Relaxed structures: amorphous Hf35Al30Ta22Zr13 oxide

A learned potential made each cell by melting and quenching, and DFT then relaxed it at 0 K.

A cell of the glass, with its volume free (Al10Hf12O67Ta8Zr4), relaxed in r2SCAN+rVV10:
101
Lattice="10.861 0 0 0 10.861 0 0 0 10.861" pbc="T T T"
O 1.449 4.117 0.111
Al 10.644 7.373 0.069
Ta 2.04 1.945 0.378
Al 4.29 6.576 0.358
O 3.854 8.385 0.388
O 5.123 0.244 0.58
O 9.827 0.421 0.634
O 9.226 8.205 0.692
Al 8.739 9.87 0.658
O 2.497 0.225 1.013
Zr 5.108 2.374 1.143
O 8.444 5.423 1.094
Ta 7.505 7.014 1.236
O 0.314 2.296 1.26
Zr 10.155 4.291 1.325
O 0.227 6.21 1.349
Al 1.878 5.412 1.368
O 5.707 6.493 1.494
O 8.712 2.562 1.58
O 3.585 5.475 1.673
Ta 3.923 9.872 1.702
O 5.945 3.992 1.826
O 3.179 2.593 1.942
O 5.628 9.216 2.326
O 8.216 10.328 2.332
Ta 9.96 1.168 2.526
O 6.319 1.674 2.7
O 2.672 8.741 2.667
O 1.108 4.469 2.787
Al 4.987 5.34 2.881
O 7.906 7.638 2.9
Hf 7.425 3.432 3.23
O 10.63 10.324 3.231
O 4.135 0.105 3.319
O 9.395 4.355 3.412
Hf 6.328 10.657 3.47
O 0.502 1.829 3.622
Hf 2.347 3.148 3.827
Hf 9.073 8.999 3.825
O 4.298 6.745 3.904
O 8.73 1.558 3.996
O 6.448 5.087 4
O 4.142 3.978 4.057
O 1.366 6.721 4.22
Ta 2.847 7.768 4.268
Hf 10.723 5.406 4.55
O 9.722 7.231 4.709
O 7.472 9.571 4.846
O 2.495 1.484 4.969
Al 3.681 0.201 5.114
Hf 0.622 0.291 5.052
O 2.295 9.752 5.074
O 6.982 2.968 5.161
O 1.249 4.189 5.42
O 5.434 10.836 5.365
O 10.075 9.629 5.566
Hf 5.497 4.374 5.754
O 10.497 1.776 6.109
Hf 8.477 1.971 6.084
O 3.215 7.867 6.22
O 3.672 5.046 6.339
Hf 9.817 7.912 6.648
O 10.053 5.775 6.716
Zr 6.523 9.91 6.847
O 3.537 0.014 7.017
Al 2.148 4.334 6.962
O 7.86 0.468 7.055
O 5.199 2.846 7.124
O 5.954 5.844 7.095
O 1.021 10.855 7.129
Ta 2.272 9.344 7.194
O 8.639 3.484 7.395
O 0.713 8.264 7.394
O 2.447 2.656 7.469
O 8.079 8.372 7.543
Hf 4.088 6.603 7.63
O 5.461 8.332 7.603
Hf 0.566 1.818 7.964
Zr 4.122 1.709 8.184
O 2.329 5.639 8.181
O 0.516 3.938 8.339
Ta 9.524 4.785 8.373
O 5.584 0.193 8.525
Hf 6.756 7.184 8.698
O 3.037 8.51 8.701
O 9.678 1.443 8.914
O 8.106 5.784 8.994
O 4.913 6.374 9.536
O 1.574 1.224 9.581
Al 1.364 5.239 9.557
O 10.659 6.126 9.603
Al 6.236 0.323 10.101
O 9.424 3.643 10.211
O 3.83 2.381 10.255
Al 2.374 8.198 10.282
O 7.855 10.645 10.252
O 6.797 2.05 10.427
Ta 8.746 1.803 10.472
O 6.949 7.984 10.506
O 2.369 6.434 10.641
O 0.8 8.706 10.577

A cell of the glass, with its volume free (Al11Hf12O68Ta7Zr5), relaxed in r2SCAN+rVV10:
103
Lattice="10.6886 0 0 0 10.6886 0 0 0 10.6886" pbc="T T T"
O 0.971 2.263 0.049
O 10.473 4.845 0.327
Zr 1.741 5.549 0.43
O 7.052 0.841 0.517
O 6.293 5.013 0.589
Al 5.335 1.294 0.762
O 9.583 10.509 0.809
O 3.714 6.471 0.857
Ta 4.302 8.202 0.933
Hf 0.437 9.121 0.997
O 2.627 9.194 1.101
O 9.177 7.814 1.177
O 6.271 8.34 1.227
O 3.077 1.781 1.511
O 0.976 7.055 1.509
Ta 8.768 1.222 1.729
O 2.073 4.011 1.665
Al 1.248 2.295 1.853
O 5.372 2.734 1.855
O 4.858 10.514 1.87
Al 3.044 0.022 1.968
Al 6.592 4.092 2.012
O 1.169 0.259 2.094
O 10.223 2.551 2.327
O 7.821 2.914 2.446
Hf 9.991 6.735 2.669
Hf 3.745 3.484 2.766
O 4.344 8.174 2.947
O 7.609 0.06 2.993
O 8.354 5.473 2.987
O 0.028 8.71 3.082
Hf 6.048 9.353 3.292
O 5.546 4.708 3.356
O 9.92 0.5 3.54
O 0.208 5.011 3.574
O 2.018 2.592 3.713
Hf 9.211 3.721 3.741
O 2.795 10.44 3.748
O 2.992 5.118 3.903
Ta 0.849 10.178 4.031
Hf 4.572 6.48 4.067
O 6.464 7.264 4.069
O 4.524 2.745 4.532
O 5.2 0.016 4.628
O 9.366 7.087 4.686
Ta 8.493 0.154 4.848
Al 7.761 6.265 4.828
O 8.444 2.07 4.88
Ta 1.453 4.203 4.877
Zr 3.421 1.161 5.103
Al 5.828 3.88 5.146
O 7.231 9.404 5.097
O 7.664 4.406 5.171
O 1.337 8.468 5.154
O 3.795 7.625 5.513
O 1.354 0.623 5.608
O 10.446 3.449 5.551
O 9.936 9.803 5.574
Al 10.335 8.107 5.698
O 5.159 5.409 5.804
O 2.316 3.005 6.194
O 1.834 5.529 6.272
O 6.169 2.772 6.512
Hf 5.984 10.349 6.512
O 7.546 6.538 6.64
O 7.844 0.591 6.739
Ta 2.333 7.533 6.663
O 3.971 0.249 6.785
Hf 8.255 2.859 6.829
O 0.271 7.506 7.185
Zr 1.004 1.701 7.311
O 5.398 8.716 7.409
Hf 5.552 6.65 7.452
O 2.589 8.941 7.836
Hf 2.913 4.556 7.923
O 3.57 6.515 7.862
O 9.789 1.783 8.029
O 3.74 2.649 8.091
O 9.002 4.401 8.089
Al 5.531 2.556 8.246
Al 8.256 5.991 8.174
O 5.726 0.539 8.431
O 5.242 4.657 8.38
O 1.28 3.367 8.539
O 2.118 0.675 8.637
O 7.301 2.522 8.621
Ta 3.899 10.155 8.645
Al 0.218 7.296 8.931
O 1.409 5.999 9.122
O 6.789 6.628 9.072
O 9.249 6.913 9.242
O 7.887 9.47 9.328
Zr 7.976 0.778 9.36
Hf 10.203 3.446 9.721
O 0.557 8.716 9.828
O 4.49 8.705 9.787
Hf 2.854 2.218 9.943
O 3.281 4.361 10.034
O 5.135 2.619 10.114
Al 5.135 4.429 10.149
O 3.952 0.491 10.288
Zr 7.729 7.906 10.443
O 8.99 2.176 10.65

A cell of the glass, with its volume free (Al10Hf12O67Ta8Zr4), relaxed in r2SCAN+rVV10:
101
Lattice="10.8144 0 0 0 10.8144 0 0 0 10.8144" pbc="T T T"
O 2.897 7.167 0.135
Al 4.231 6.067 0.259
O 10.527 8.006 0.264
O 1.816 9.593 0.494
O 4.438 9.888 0.761
Zr 6.426 10.401 0.774
O 8.793 2.364 0.937
O 7.618 8.827 0.881
O 9.697 5.161 0.994
O 9.778 10.24 1.225
Ta 2.999 0.283 1.322
O 6.367 3.136 1.333
Ta 10.399 1.345 1.381
O 0.488 3.076 1.449
Ta 6.652 7.039 1.534
Hf 1.474 7.688 1.541
Al 9.283 8.413 1.545
O 3.652 2.201 1.631
Al 4.703 3.748 1.565
O 5.314 5.583 1.599
O 1.395 5.761 2.017
O 6.935 0.663 2.284
O 1.369 0.897 2.342
O 8.334 7.001 2.335
Ta 10.776 4.608 2.388
O 5.715 8.035 2.827
O 10.641 8.226 2.75
Hf 7.582 2.5 2.879
O 2.666 8.32 2.969
O 9.407 1.282 3.122
O 3.805 0.342 3.242
O 4.148 3.86 3.285
Hf 2.742 2.328 3.44
O 9.248 4.028 3.53
O 6.812 4.357 3.824
O 1.248 3.666 3.887
Al 9.371 0.04 4.332
O 0.044 6.042 4.319
O 8.414 9.296 4.292
O 6.138 2.04 4.36
Hf 3.992 8.548 4.357
Al 5.33 3.708 4.587
Hf 10.064 7.966 4.634
Al 8.221 4.973 4.675
O 5.799 9.739 4.665
O 8.301 6.748 4.948
O 10.72 9.911 4.917
Ta 4.857 0.647 5.111
Ta 6.919 8.19 5.108
O 3.64 2.158 5.211
O 5.344 7.084 5.187
Ta 1.244 4.984 5.354
O 3.01 5.327 5.424
O 3.515 10.138 5.621
O 9.266 1.022 5.788
O 3.076 7.807 6.057
O 5.321 4.391 6.193
O 8.317 4.194 6.263
O 0.669 3.56 6.509
O 10.46 8.214 6.667
O 5.624 0.678 6.783
Hf 4.298 6.217 6.878
O 7.062 8.369 6.888
Zr 9.544 2.647 7.048
O 0.825 6.028 7.036
Hf 10.268 10.355 7.005
Al 2.78 9.295 7.096
O 1.468 10.498 7.113
Zr 6.632 3.912 7.728
O 7.775 2.162 7.886
O 8.45 10.266 7.922
O 10.7 1.314 8.013
O 6.177 5.887 8.053
O 4.649 7.794 8.202
Hf 6.836 0.357 8.333
O 3.245 5.079 8.288
Hf 1.127 4.489 8.36
Ta 0.204 7.549 8.408
O 2.059 8.108 8.504
O 9.063 7.03 8.649
O 3.395 10.277 8.553
O 5.249 2.887 8.714
O 10.041 3.902 8.712
Hf 1.747 0.823 8.846
O 2.236 2.792 8.773
Zr 6.804 7.613 8.925
O 10.718 9.447 8.953
Al 3.772 3.603 9.192
O 6.093 9.568 9.448
O 0.471 5.962 9.576
O 7.614 4.072 9.678
Hf 3.813 8.724 9.779
Hf 9.165 5.41 9.923
O 6.898 1.092 10.27
O 0.33 0.781 10.494
O 2.964 1.032 10.467
O 7.567 6.504 10.584
O 5.352 7.411 10.636
Al 7.366 2.721 10.734
Al 0.079 9.759 10.678
O 3.94 4.34 10.801

A cell of the glass, with its volume free (Al11Hf12O68Ta7Zr5), relaxed in r2SCAN+rVV10:
103
Lattice="10.6189 0 0 0 10.6189 0 0 0 10.6189" pbc="T T T"
O 1.757 6.359 0.014
O 3.989 4.862 0.275
Ta 1.788 8.322 0.412
O 6.029 10.06 0.604
Al 10.01 0.05 0.727
O 5.159 1.954 0.709
Hf 5.723 5.722 0.681
Hf 9.496 6.317 0.691
O 10.594 1.694 0.88
O 8.259 8.127 0.988
Al 4.274 0.369 1.071
O 0.002 4.574 1.08
Zr 2.141 4.698 1.166
O 7.684 5.503 1.248
O 0.312 7.733 1.532
O 2.564 0.949 1.663
O 3.061 8.729 1.7
O 5.726 7.433 1.847
Ta 6.885 8.902 1.88
O 9.969 10.071 2.341
O 7.601 0.467 2.541
Zr 6.303 2.133 2.523
O 6.028 4.245 2.452
O 3.071 6.04 2.608
O 4.887 0.394 2.741
O 2.561 3.578 2.825
O 9.243 6.326 2.811
O 8.255 2.953 2.938
Al 2.043 1.918 3.052
Ta 7.826 4.846 3.085
Hf 10.017 8.271 3.366
Hf 3.351 7.87 3.568
O 7.88 8.664 3.636
Hf 9.297 0.949 3.668
O 0.328 2.259 3.684
Al 2.84 4.917 4.032
O 5.173 8.778 3.955
O 1.298 7.884 4.116
O 5.835 1.95 4.445
O 1.091 5.116 4.408
O 3.017 1.551 4.5
O 6.871 5.845 4.461
Ta 4.534 0.231 4.599
Al 10.612 3.763 4.653
O 2.98 9.639 4.724
O 10.31 10.014 4.725
O 9.034 4.612 4.758
Al 6.658 8.798 4.896
O 3.284 6.441 5.109
O 9.823 7.195 5.289
O 3.597 4.033 5.388
Al 1.047 6.646 5.44
O 8.676 1.491 5.513
O 6.229 10.336 5.534
Ta 8.246 6.266 5.787
Hf 1.274 9.759 6.034
O 7.339 7.931 6.206
O 0.312 3.212 6.31
O 1.299 1.062 6.452
O 4.497 1.17 6.485
Zr 6.683 1.581 6.499
Hf 2.906 2.424 6.511
Hf 4.465 5.49 6.655
O 6.755 3.488 6.785
O 1.579 7.863 6.821
O 0.787 5.677 6.91
O 4.768 7.695 6.897
Hf 9.959 1.373 7.248
O 8.959 5.497 7.315
O 6.451 5.913 7.357
O 3.043 9.88 7.399
Al 10.377 4.372 7.512
Al 3.224 8.166 7.616
O 10.372 9.94 7.574
O 4.009 3.872 7.794
O 7.993 0.81 7.91
O 3.155 6.229 8.009
O 9.163 3.177 8.157
Ta 6.318 7.932 8.182
Al 4.207 0.275 8.331
Hf 7.477 4.424 8.409
O 3.014 1.738 8.51
O 5.652 9.696 8.454
Ta 1.344 6.434 8.63
O 8.098 8.192 8.587
O 5.589 1.627 8.694
Al 9.571 9.052 8.872
O 0.286 1.779 9.024
O 0.675 4.63 9.045
O 2.489 8.175 9.264
O 10.505 7.579 9.42
Hf 4.347 3.155 9.679
O 5.799 7.035 9.74
Zr 7.083 0.72 9.784
O 6.092 4.261 9.813
O 8.848 5.06 9.837
O 8.903 10.221 10.086
O 3.586 10.6 10.104
Zr 1.846 1.172 10.218
Hf 9.873 3.192 10.247
O 8.049 2.289 10.488
O 2.417 3.061 10.615
O 0.834 9.935 10.59

A cell of the glass, with its volume free (Al10Hf12O67Ta8Zr4), relaxed in r2SCAN+rVV10:
101
Lattice="10.6507 0 0 0 10.6507 0 0 0 10.6507" pbc="T T T"
O 8.727 2.866 0.066
O 6.067 5.947 0.202
O 3.141 8.675 0.254
Hf 7.744 4.784 0.576
Hf 9.909 7.649 0.615
O 2.88 1.209 0.74
Zr 4.325 2.501 0.8
Hf 4.582 7.349 0.801
Hf 1.478 10.492 0.929
O 6.168 8.708 1.022
O 6.43 2.988 1.114
Ta 1.865 5.083 1.292
O 7.985 0.279 1.399
O 0.914 6.677 1.363
O 0.437 3.711 1.487
O 8.554 6.565 1.615
O 3.582 4.143 1.734
O 10.381 9.304 1.676
Al 6.613 10.037 2.251
O 0.431 1.012 2.518
O 7.749 4.459 2.625
O 4.031 7.374 2.657
O 2.232 9.808 2.658
O 4.775 2.161 2.795
Hf 9.36 10.552 2.911
Ta 6.744 2.787 2.978
O 5.008 9.993 2.965
O 8.867 2.112 3.053
O 1.947 5.117 3.248
O 7.844 9.138 3.224
Ta 10.534 2.96 3.292
Al 8.589 5.957 3.34
Al 3.628 8.947 3.327
O 6.799 0.905 3.462
O 9.991 4.76 3.635
O 1.755 2.527 3.819
Zr 3.56 3.555 3.867
O 9.878 7.067 4.103
O 5.735 3.955 4.155
Zr 1.772 0.417 4.3
Al 0.638 5.889 4.277
O 7.155 6.517 4.375
O 10.602 10.049 4.536
Al 7.318 8.279 4.643
Hf 5.334 0.287 4.88
O 3.258 9.777 4.874
O 3.684 1.667 5.085
O 10.227 2.714 5.246
O 1.545 7.217 5.174
O 5.854 8.998 5.264
O 3.742 4.782 5.439
Hf 5.734 5.524 5.673
Hf 10.511 8.307 5.689
O 1.123 4.886 5.761
O 8.491 8.755 5.859
O 6.932 0.856 5.952
O 4.25 7.024 5.983
Al 2.66 6.144 6.107
O 1.437 1.248 6.344
O 6.957 4.11 6.504
Ta 0.591 3.304 6.724
O 6.607 6.887 7.033
O 4.589 10.637 6.953
Ta 3.332 1.41 7.099
O 9.646 6.982 7.124
Zr 4.917 8.539 7.133
O 0.618 9.432 7.174
O 4.806 2.566 7.261
Al 8.078 7.827 7.345
Al 7.644 0.336 7.402
O 2.416 3.315 7.495
O 2.401 6.127 7.895
O 3.142 8.679 7.925
O 7.03 9.314 7.872
O 5.088 5.187 7.997
Ta 6.33 3.336 8.061
O 10.383 4.475 8.079
O 9.197 0.1 8.281
O 0.031 2.162 8.261
Ta 0.563 0.193 8.392
O 7.436 1.836 8.471
O 2.427 0.81 8.647
Al 9.773 6.078 8.66
Hf 3.301 4.599 8.836
Al 6.343 6.177 8.928
O 8 7.105 9.096
O 7.279 4.59 9.173
O 5.4 7.773 9.235
Hf 2.174 7.813 9.329
O 0.219 7.198 9.491
O 4.741 3.278 9.65
O 1.012 9.553 9.789
Ta 6.934 8.945 9.902
O 6.542 0.088 9.966
Hf 10.538 3.352 9.966
Hf 8.497 0.933 10.21
O 1.847 3.97 10.196
O 9.581 5.225 10.306
O 8.738 9.17 10.347
O 10.612 1.061 10.419
O 3.131 6.077 10.483

A cell of the glass, with its volume free (Al9Hf12O65Ta7Zr5), relaxed in r2SCAN+rVV10:
98
Lattice="10.6101 0 0 0 10.6101 0 0 0 10.6101" pbc="T T T"
O 3.639 0.256 0.034
O 7.991 4.265 0.042
O 8.199 8.21 0.438
Al 10.041 1.187 0.607
O 1.132 0.618 0.654
O 2.198 8.521 0.799
O 5.505 1.976 0.913
O 9.074 10.383 0.856
Hf 6.304 3.946 1.021
Hf 9.783 4.271 0.951
O 6.585 6.021 1.144
O 4.364 4.637 1.286
O 5.759 9.729 1.251
Hf 2.554 1.776 1.58
O 9.216 2.318 1.66
O 9.321 6.061 1.949
O 3.924 7.099 1.894
Al 5.344 0.625 2.036
Hf 5.958 7.736 2.002
Al 8.862 9.113 2.036
O 10.523 8.554 2.282
Ta 1.599 7.851 2.464
O 2.512 3.481 2.695
O 3.736 0.706 2.787
O 7.149 3.705 2.82
O 1.937 5.958 2.799
O 10.425 4.145 2.94
Ta 3.704 5.152 2.91
O 7.703 8.15 3.019
O 1.21 1.353 3.144
O 6.253 1.087 3.466
Zr 8.262 1.912 3.517
O 5.368 6.118 3.516
O 8.589 10.443 3.464
O 2.538 8.887 3.602
Ta 9.763 5.813 3.742
O 4.648 3.793 4.171
Zr 1.116 3.146 4.256
O 5.759 9.032 4.311
O 0.405 7.089 4.37
Hf 2.212 0.08 4.46
Al 7.621 9.28 4.483
Zr 6.372 4.769 4.716
O 9.862 2.252 4.826
O 8.18 5.879 4.752
Al 5.46 0.351 4.881
O 7.637 3.166 5.193
O 2.553 4.561 5.226
O 2.525 1.953 5.34
O 10.584 4.709 5.335
O 0.708 10.042 5.438
O 3.949 10.139 5.491
O 8.619 8.405 5.717
O 7.029 10.574 5.753
Ta 4.756 8.316 5.948
Ta 3.882 3.165 6.037
Hf 1.469 6.188 5.967
O 6.108 6.883 5.959
O 3.209 7.259 5.98
O 5.211 1.737 6.077
Al 10.168 9.097 6.298
Ta 9.188 3.338 6.453
O 5.377 4.419 6.632
Hf 7.901 6.801 6.876
O 0.352 7.641 6.969
O 8.805 5.053 7.168
O 0.104 2.591 7.311
Hf 6.719 0.901 7.478
O 8.052 2.297 7.599
O 5.299 8.964 7.577
O 9.624 10.21 7.55
O 3.187 3.301 7.749
O 1.222 5.409 7.806
Al 0.016 1 8.022
O 1.62 0.39 8.445
Al 5.407 4.88 8.377
O 6.72 6.066 8.507
O 8.792 7.656 8.55
O 5.103 0.98 8.707
Hf 0.276 6.916 8.917
O 7.118 10.158 9.005
O 3.913 5.535 9.085
O 3.319 8.721 9.209
Zr 2.128 4.227 9.312
O 9.727 1.032 9.522
O 5.664 3.58 9.532
O 0.368 8.834 9.642
Hf 8.963 9.609 9.567
Hf 5.196 9.676 9.69
Al 4.666 2.161 9.908
Ta 1.994 9.985 9.947
O 9.759 5.772 10.024
O 1.714 6.124 10.224
Hf 7.846 6.416 10.186
O 3.111 2.784 10.43
O 5.485 7.773 10.39
Zr 3.568 7.032 10.455
O 0.644 3.439 10.553
